Relaxed crystal structures

AgScSe2 (I41/amd), relaxed in r2SCAN:
{"group": "I4_1/amd", "origin": 1, "cell": {"a": 5.486, "c": 11.819}, "sites": [["Sc", "4a", 0, 0, 0], ["Ag", "4b", 0, 0, 0.5], ["Se", "8e", 0, 0, 0.2274]]}

AgSe (Pa-3), relaxed in r2SCAN:
{"group": "Pa-3", "cell": {"a": 7.248}, "sites": [["Ag", "8c", 0.3828, 0.3828, 0.3828], ["Se", "8c", 0.0968, 0.0968, 0.0968]]}

AgSe (R-3m), relaxed in r2SCAN:
{"group": "R-3m", "cell": {"a": 4.476, "c": 17.414}, "sites": [["Ag", "6c", 0, 0, 0.2397], ["Se", "6c", 0, 0, 0.0723]]}

Ag2Se (I4132), relaxed in r2SCAN:
{"group": "I4_132", "cell": {"a": 10.013}, "sites": [["Ag", "24f", 0.3687, 0, 0.25], ["Ag", "8a", 0.125, 0.125, 0.125], ["Se", "16e", 0.2696, 0.2696, 0.2696]]}

AgSe (Pbca), relaxed in r2SCAN:
{"group": "Pbca", "cell": {"a": 6.017, "b": 7.792, "c": 7.85}, "sites": [["Ag", "8c", 0.449, 0.1302, 0.8654], ["Se", "8c", 0.1278, 0.0683, 0.0981]]}

Sc2Se3 (R-3c), relaxed in r2SCAN:
{"group": "R-3c", "cell": {"a": 6.745, "c": 18.49}, "sites": [["Sc", "12c", 0, 0, 0.344], ["Se", "18e", 0.3129, 0, 0.25]]}
